Relaxed structures: P63/mmc Lu(0001) on Fd-3m NdPt2(111)

9 cells of Lu(0001) on 4 of NdPt2(111), with [2-1-10] along [10-1]; the film is strained by +4.2% and +4.2% in the plane and −2.0% along its normal. The learned potential PET-MAD placed the film on the substrate, for up to three pairs of terminations. DFT then relaxed up to 6 Å on each side of the interface, with the rest of the substrate held and the rest of the film rigid, and the same atoms of each slab alone.

The interface (Lu45Nd24Pt48), relaxed in r2SCAN+rVV10:
117
Lattice="10.9459 0 0 -5.473 9.4795 0 0 0 40.32" pbc="T T F"
Nd -0.001 0.01 7.414
Nd 5.472 0.01 7.414
Nd -2.738 4.749 7.414
Nd 2.735 4.749 7.414
Pt 2.743 0.013 8.938
Pt 8.216 0.013 8.938
Pt 1.388 2.369 8.941
Pt 4.107 2.363 8.934
Pt 6.861 2.369 8.941
Pt 9.58 2.363 8.934
Pt 0.007 4.753 8.938
Pt 5.479 4.753 8.938
Pt -1.348 7.109 8.941
Pt 1.37 7.103 8.934
Pt 4.125 7.109 8.941
Pt 6.844 7.103 8.934
Nd 0.001 0.004 10.704
Nd 5.474 0.004 10.704
Nd -2.735 4.744 10.704
Nd 2.738 4.744 10.704
Pt 0 3.16 11.223
Pt 5.473 3.16 11.223
Pt -2.737 7.899 11.223
Pt 2.736 7.899 11.223
Nd 2.734 1.583 11.789
Nd 8.207 1.583 11.789
Nd -0.002 6.323 11.789
Nd 5.471 6.323 11.789
Pt 0 1.58 13.488
Pt 5.473 1.58 13.488
Pt -1.368 3.95 13.488
Pt 1.368 3.95 13.488
Pt 4.105 3.95 13.488
Pt 6.841 3.95 13.488
Pt -2.736 6.32 13.488
Pt 2.736 6.32 13.488
Pt -4.105 8.69 13.488
Pt -1.368 8.69 13.488
Pt 1.368 8.69 13.488
Pt 4.105 8.69 13.488
Nd 2.702 1.564 15.178
Nd 8.244 1.559 15.182
Nd -0.002 6.32 15.19
Nd 5.47 6.358 15.178
Pt -2.731 4.747 15.695
Pt 2.721 4.749 15.699
Pt -0.004 9.471 15.696
Pt 10.941 0.003 15.774
Nd 5.47 3.162 16.07
Nd -0.006 3.172 16.28
Nd -2.739 7.901 16.273
Nd 2.723 7.897 16.281
Pt 4.087 0.745 17.865
Pt 6.85 0.756 17.863
Pt 2.693 3.168 17.868
Pt 8.244 3.17 17.864
Pt 4.073 5.563 17.87
Pt 6.868 5.566 17.864
Pt -1.357 5.539 17.962
Pt 1.353 5.535 17.969
Pt 0.003 7.885 17.962
Pt 1.367 0.793 18.056
Pt 9.572 0.792 18.055
Pt 5.469 7.898 18.055
Nd 5.463 3.164 19.178
Nd -0.011 3.091 19.558
Nd -2.805 7.938 19.552
Nd 2.79 7.943 19.559
Pt 3.154 1.819 20.262
Pt 7.779 1.827 20.259
Pt 5.475 5.836 20.262
Pt -0.003 6.319 20.469
Lu 5.465 0.861 21.721
Lu 3.467 4.319 21.724
Lu 7.459 4.313 21.723
Lu 1.76 1.024 22.268
Lu 9.167 1.024 22.264
Lu 5.464 7.439 22.267
Lu -0.002 4.405 22.52
Lu -1.671 7.281 22.514
Lu 1.653 7.274 22.519
Lu 3.68 2.123 24.85
Lu 5.469 5.222 24.849
Lu 7.252 2.125 24.858
Lu 0.006 2.077 24.993
Lu -1.91 5.221 25.011
Lu 1.906 5.213 25.012
Lu -3.665 8.429 24.994
Lu 3.672 8.421 24.989
Lu -0.009 8.512 25.012
Lu 1.822 1.046 27.619
Lu 5.471 1.046 27.619
Lu 9.12 1.046 27.619
Lu -0.002 4.205 27.619
Lu 3.647 4.205 27.619
Lu 7.295 4.205 27.619
Lu -1.826 7.365 27.619
Lu 1.822 7.365 27.619
Lu 5.471 7.365 27.619
Lu -0.002 2.099 30.261
Lu 3.646 2.099 30.261
Lu 7.295 2.099 30.261
Lu -1.827 5.259 30.261
Lu 1.822 5.259 30.261
Lu 5.471 5.259 30.261
Lu -3.651 8.419 30.261
Lu -0.002 8.419 30.261
Lu 3.646 8.419 30.261
Lu 1.821 1.038 32.82
Lu 5.469 1.038 32.82
Lu 9.118 1.038 32.82
Lu -0.004 4.198 32.82
Lu 3.645 4.198 32.82
Lu 7.294 4.198 32.82
Lu -1.828 7.358 32.82
Lu 1.821 7.358 32.82
Lu 5.469 7.358 32.82

The strained slab of P63/mmc Lu(0001) alone (Lu45), relaxed in r2SCAN+rVV10:
45
Lattice="10.9459 0 0 -5.473 9.4795 0 0 0 24" pbc="T T F"
Lu 1.809 1.055 6.743
Lu 5.458 1.055 6.743
Lu 9.106 1.055 6.742
Lu -0.016 4.217 6.743
Lu 3.633 4.215 6.745
Lu 7.282 4.216 6.742
Lu -1.839 7.374 6.741
Lu 1.808 7.375 6.74
Lu 5.458 7.374 6.743
Lu 0.001 2.102 9.333
Lu 3.649 2.101 9.334
Lu 7.299 2.102 9.333
Lu -1.824 5.262 9.334
Lu 1.825 5.262 9.333
Lu 5.474 5.261 9.334
Lu -3.648 8.422 9.333
Lu 0.001 8.42 9.333
Lu 3.649 8.421 9.332
Lu 1.819 1.052 12.001
Lu 5.467 1.052 12.001
Lu 9.116 1.052 12.001
Lu -0.006 4.212 12.001
Lu 3.643 4.212 12.001
Lu 7.292 4.212 12.001
Lu -1.83 7.372 12.001
Lu 1.819 7.372 12.001
Lu 5.467 7.372 12.001
Lu -0.006 2.106 14.642
Lu 3.643 2.106 14.642
Lu 7.291 2.106 14.642
Lu -1.83 5.266 14.642
Lu 1.818 5.266 14.642
Lu 5.467 5.266 14.642
Lu -3.655 8.425 14.642
Lu -0.006 8.425 14.642
Lu 3.643 8.425 14.642
Lu 1.817 1.045 17.201
Lu 5.466 1.045 17.201
Lu 9.115 1.045 17.201
Lu -0.007 4.205 17.201
Lu 3.642 4.205 17.201
Lu 7.29 4.205 17.201
Lu -1.831 7.364 17.201
Lu 1.817 7.364 17.201
Lu 5.466 7.364 17.201

The interface (Lu45Nd24Pt48), relaxed in r2SCAN+rVV10:
117
Lattice="10.9459 0 0 -5.473 9.4795 0 0 0 38.4" pbc="T T F"
Pt 2.736 0.031 6.922
Pt 8.209 0.031 6.922
Pt 1.391 2.363 6.918
Pt 4.085 2.362 6.918
Pt 6.864 2.363 6.918
Pt 9.558 2.362 6.918
Pt 0 4.771 6.922
Pt 5.473 4.771 6.922
Pt -1.345 7.102 6.918
Pt 1.349 7.101 6.918
Pt 4.128 7.102 6.918
Pt 6.822 7.101 6.918
Nd -0.002 0.003 8.01
Nd 5.471 0.003 8.01
Nd -2.739 4.742 8.01
Nd 2.734 4.742 8.01
Pt -0.001 3.158 9.121
Pt 5.472 3.158 9.121
Pt -2.738 7.897 9.121
Pt 2.735 7.897 9.121
Nd 2.733 1.581 9.608
Nd 8.206 1.581 9.608
Nd -0.003 6.321 9.608
Nd 5.47 6.321 9.608
Pt 0 1.58 11.335
Pt 5.473 1.58 11.335
Pt -1.368 3.95 11.335
Pt 1.368 3.95 11.335
Pt 4.105 3.95 11.335
Pt 6.841 3.95 11.335
Pt -2.736 6.32 11.335
Pt 2.736 6.32 11.335
Pt -4.105 8.69 11.335
Pt -1.368 8.69 11.335
Pt 1.368 8.69 11.335
Pt 4.105 8.69 11.335
Nd 2.736 1.58 13.011
Nd 8.21 1.58 13.011
Nd 0 6.32 13.011
Nd 5.473 6.32 13.011
Pt -2.739 4.753 13.543
Pt -5.467 9.475 13.546
Pt -0.013 9.474 13.543
Pt 2.733 4.741 13.575
Nd -2.744 7.904 14.003
Nd -0.007 3.161 14.074
Nd 5.466 3.163 14.076
Nd 2.731 7.905 14.074
Pt 6.84 0.793 15.75
Pt 8.204 3.156 15.748
Pt 1.379 0.804 15.791
Pt 4.088 0.81 15.788
Pt 9.572 0.792 15.764
Pt 2.73 3.139 15.829
Pt -1.35 5.53 15.784
Pt 1.343 5.542 15.831
Pt 4.118 5.543 15.83
Pt 6.813 5.532 15.787
Pt 0.008 7.881 15.784
Pt 5.464 7.88 15.791
Nd -2.732 7.895 17.206
Nd 0.003 3.154 17.384
Nd 5.451 3.168 17.391
Nd 2.741 7.896 17.384
Pt 8.197 1.587 18.031
Nd 2.713 4.75 18.322
Nd -2.741 4.755 18.332
Nd -5.454 9.464 18.344
Nd -0.017 9.47 18.334
Pt 2.734 1.44 18.596
Pt -0.156 6.403 18.614
Pt 5.59 6.384 18.596
Lu -2.718 7.879 20.645
Lu 8.217 1.568 20.662
Lu 1.128 1.739 20.869
Lu 4.349 1.743 20.865
Lu -0.651 4.824 20.866
Lu 6.131 4.829 20.863
Lu 0.962 7.619 20.866
Lu 4.523 7.621 20.867
Lu 2.746 4.725 21.381
Lu -2.728 5.808 23.45
Lu -4.525 8.922 23.45
Lu -0.929 8.923 23.452
Lu -0.888 2.63 23.552
Lu 6.375 2.63 23.551
Lu 2.743 8.92 23.552
Lu 2.743 2.575 23.688
Lu 0.884 5.8 23.686
Lu 4.606 5.802 23.687
Lu 0.916 1.567 26.225
Lu 4.565 1.567 26.225
Lu 8.214 1.567 26.225
Lu -0.908 4.727 26.225
Lu 2.741 4.727 26.225
Lu 6.389 4.727 26.225
Lu -2.732 7.886 26.225
Lu 0.916 7.886 26.225
Lu 4.565 7.886 26.225
Lu -0.908 2.621 28.866
Lu 2.741 2.621 28.866
Lu 6.389 2.621 28.866
Lu -2.732 5.78 28.866
Lu 0.916 5.78 28.866
Lu 4.565 5.78 28.866
Lu -4.557 8.94 28.866
Lu -0.908 8.94 28.866
Lu 2.741 8.94 28.866
Lu 0.915 1.56 31.425
Lu 4.564 1.56 31.425
Lu 8.212 1.56 31.425
Lu -0.909 4.719 31.425
Lu 2.739 4.719 31.425
Lu 6.388 4.719 31.425
Lu -2.734 7.879 31.425
Lu 0.915 7.879 31.425
Lu 4.564 7.879 31.425

The interface (Lu45Nd24Pt48), relaxed in r2SCAN+rVV10:
117
Lattice="10.9459 0 0 -5.473 9.4795 0 0 0 38.4" pbc="T T F"
Pt 0.013 3.182 6.914
Pt 5.486 3.182 6.914
Pt -2.724 7.921 6.914
Pt 2.749 7.921 6.914
Nd 2.734 1.586 7.194
Nd 8.207 1.586 7.194
Nd -0.002 6.325 7.194
Nd 5.471 6.325 7.194
Pt -0.008 1.581 9.136
Pt 5.465 1.581 9.136
Pt 1.375 3.941 9.145
Pt 6.848 3.941 9.145
Pt -1.364 3.956 9.141
Pt 4.109 3.956 9.141
Pt -2.744 6.321 9.136
Pt 2.729 6.321 9.136
Pt -4.1 8.696 9.141
Pt -1.361 8.681 9.145
Pt 1.373 8.696 9.141
Pt 4.111 8.681 9.145
Nd 2.735 1.58 10.745
Nd 8.208 1.58 10.745
Nd -0.001 6.319 10.745
Nd 5.472 6.319 10.745
Pt 2.736 4.738 11.38
Pt 8.209 4.738 11.38
Pt -0.001 9.477 11.38
Pt 5.472 9.477 11.38
Nd -0.004 3.16 11.937
Nd 5.469 3.16 11.937
Nd -2.74 7.899 11.937
Nd 2.733 7.899 11.937
Pt 1.368 0.79 13.626
Pt 4.105 0.79 13.626
Pt 6.841 0.79 13.626
Pt 9.578 0.79 13.626
Pt 2.736 3.16 13.626
Pt 8.21 3.16 13.626
Pt -1.368 5.53 13.626
Pt 1.368 5.53 13.626
Pt 4.105 5.53 13.626
Pt 6.841 5.53 13.626
Pt 0 7.9 13.626
Pt 5.473 7.9 13.626
Nd 2.758 7.891 15.224
Nd 0.002 3.162 15.331
Nd 5.499 3.173 15.331
Nd -2.732 7.875 15.331
Pt 2.724 1.59 15.842
Pt 5.5 6.308 15.844
Pt 8.237 1.631 15.859
Pt -0.03 6.275 15.858
Nd 5.456 0.013 16.241
Nd 0.028 0.021 16.318
Nd 2.736 4.713 16.317
Nd -2.736 4.744 16.36
Pt 1.411 7.11 18.038
Pt 4.082 7.132 18.034
Pt 2.765 9.455 18.041
Pt 2.737 0.002 18.146
Pt 4.111 2.383 18.144
Pt 1.396 2.364 18.225
Pt 6.9 2.383 18.196
Pt 5.477 4.768 18.193
Pt -1.342 7.067 18.197
Pt 6.827 7.106 18.191
Pt -1.357 2.36 18.261
Pt 0.022 4.749 18.261
Nd 0.083 9.444 19.335
Nd 10.88 0.022 19.538
Nd 2.694 4.804 19.538
Nd -2.651 4.701 19.634
Lu 2.858 1.523 20.491
Lu 5.554 3.214 20.509
Lu 5.199 6.49 20.49
Lu -2.734 7.821 20.511
Lu 8.129 1.232 20.674
Lu 0.043 3.149 20.713
Lu 0.269 6.586 20.671
Lu 5.435 0.042 22.482
Lu -2.652 4.718 22.949
Lu 3.386 4.653 22.91
Lu -5.067 8.993 22.907
Lu 2.691 7.944 23.031
Lu 9.528 1.914 23.542
Lu 6.005 2.585 23.544
Lu 0.394 5.045 23.541
Lu -1.96 7.768 23.544
Lu 2.28 1.862 23.596
Lu 5.856 6.122 23.568
Lu 0.357 0.87 26.084
Lu 4.006 0.87 26.084
Lu 7.654 0.87 26.084
Lu -1.467 4.03 26.084
Lu 2.182 4.03 26.084
Lu 5.83 4.03 26.084
Lu -3.292 7.19 26.084
Lu 0.357 7.19 26.084
Lu 4.006 7.19 26.084
Lu 2.181 1.924 28.726
Lu 5.83 1.924 28.726
Lu 9.479 1.924 28.726
Lu 0.357 5.084 28.726
Lu 4.005 5.084 28.726
Lu 7.654 5.084 28.726
Lu -1.467 8.243 28.726
Lu 2.181 8.243 28.726
Lu 5.83 8.243 28.726
Lu 0.356 0.863 31.285
Lu 4.004 0.863 31.285
Lu 7.653 0.863 31.285
Lu -1.469 4.022 31.285
Lu 2.18 4.022 31.285
Lu 5.829 4.022 31.285
Lu -3.293 7.182 31.285
Lu 0.356 7.182 31.285
Lu 4.004 7.182 31.285
